Relaxed structures: Sc2Ni3Si

One point defect at a time was put into Sc2Ni3Si: Sc vacancy; Ni vacancy. The perfect cell has 36 atoms. Its lattice was held, and the atoms relaxed.

A neutral Sc vacancy in Sc2Ni3Si (P63/mmc), 36-atom cell, relaxed in r2SCAN:
{"group": "R3", "cell": {"a": 8.604, "c": 22.946}, "sites": [["Ni", "9b", 0, 0.4945, 0.4174], ["Ni", "9b", 0.0004, 0.8346, 0.2485], ["Ni", "9b", 0.0012, 0.8347, 0.9168], ["Ni", "9b", 0.0084, 0.5063, 0.7512], ["Ni", "9b", 0.1651, 0.1634, 0.5827], ["Ni", "9b", 0.1686, 0.8267, 0.4175], ["Sc", "3a", 0, 0, 0.0169], ["Sc", "3a", 0, 0, 0.1472], ["Sc", "3a", 0, 0, 0.4578], ["Sc", "3a", 0, 0, 0.683], ["Sc", "3a", 0, 0, 0.8131], ["Sc", "9b", 0.0037, 0.3251, 0.5225], ["Sc", "9b", 0.0429, 0.3752, 0.986], ["Si", "9b", 0.001, 0.6533, 0.3335], ["Si", "9b", 0.0018, 0.6684, 0.8337]]}

A neutral Sc vacancy in Sc2Ni3Si (P63/mmc), 36-atom cell, relaxed in PBEsol:
{"group": "R3", "cell": {"a": 8.555, "c": 22.852}, "sites": [["Ni", "9b", 0.0015, 0.8369, 0.7507], ["Ni", "9b", 0.0081, 0.5056, 0.2492], ["Ni", "9b", 0.1611, 0.3334, 0.2493], ["Ni", "9b", 0.1653, 0.1649, 0.0847], ["Ni", "9b", 0.1659, 0.1648, 0.4165], ["Ni", "9b", 0.1692, 0.8279, 0.9155], ["Sc", "3a", 0, 0, 0.1863], ["Sc", "3a", 0, 0, 0.3161], ["Sc", "3a", 0, 0, 0.5204], ["Sc", "3a", 0, 0, 0.6501], ["Sc", "3a", 0, 0, 0.8751], ["Sc", "9b", 0.0011, 0.2926, 0.0144], ["Sc", "9b", 0.0116, 0.3413, 0.4775], ["Si", "9b", 0.0001, 0.6651, 0.8329], ["Si", "9b", 0.0138, 0.6794, 0.3332]]}

A neutral Ni vacancy in Sc2Ni3Si (P63/mmc), 36-atom cell, relaxed in r2SCAN:
{"group": "C2", "cell": {"a": 14.902, "b": 8.604, "c": 9.12, "beta": 123.0}, "sites": [["Ni", "2b", 0, 0.7484, 0.5], ["Ni", "4c", 0.0826, 0.8372, 0], ["Ni", "4c", 0.0828, 0.3353, 0.0002], ["Ni", "4c", 0.083, 0.5006, 0.4992], ["Ni", "4c", 0.0841, 0.9992, 0.5009], ["Ni", "4c", 0.1672, 0.2474, 0.5018], ["Ni", "4c", 0.1689, 0.0869, 0.0012], ["Ni", "4c", 0.249, 0.3348, 0.9998], ["Ni", "4c", 0.25, 0.4998, 0.4984], ["Sc", "4c", 0.0636, 0.2498, 0.6916], ["Sc", "4c", 0.0645, 0.0832, 0.193], ["Sc", "4c", 0.1011, 0.75, 0.3031], ["Sc", "4c", 0.1043, 0.5831, 0.8052], ["Sc", "4c", 0.2304, 0.7508, 0.689], ["Sc", "4c", 0.2319, 0.5824, 0.1903], ["Si", "4c", 0.0833, 0.4113, 0.2507], ["Si", "4c", 0.0833, 0.916, 0.751], ["Si", "4c", 0.2497, 0.9155, 0.2503]]}

A neutral Ni vacancy in Sc2Ni3Si (P63/mmc), 36-atom cell, relaxed in PBEsol:
{"group": "C2", "cell": {"a": 14.818, "b": 8.555, "c": 9.079, "beta": 122.96}, "sites": [["Ni", "2b", 0, 0.748, 0.5], ["Ni", "4c", 0.0821, 0.8357, 0.9999], ["Ni", "4c", 0.0827, 0.5008, 0.4994], ["Ni", "4c", 0.0833, 0.3352, 0.0002], ["Ni", "4c", 0.0843, 0.9995, 0.5007], ["Ni", "4c", 0.1669, 0.2474, 0.5013], ["Ni", "4c", 0.1685, 0.0867, 0.001], ["Ni", "4c", 0.2489, 0.334, 0.9999], ["Ni", "4c", 0.2497, 0.0001, 0.5014], ["Sc", "4c", 0.0633, 0.2498, 0.6911], ["Sc", "4c", 0.0643, 0.0836, 0.1924], ["Sc", "4c", 0.1014, 0.7501, 0.304], ["Sc", "4c", 0.1044, 0.583, 0.806], ["Sc", "4c", 0.2304, 0.7508, 0.6888], ["Sc", "4c", 0.2319, 0.5825, 0.1904], ["Si", "4c", 0.083, 0.4128, 0.2497], ["Si", "4c", 0.0833, 0.916, 0.7509], ["Si", "4c", 0.2497, 0.9155, 0.2502]]}
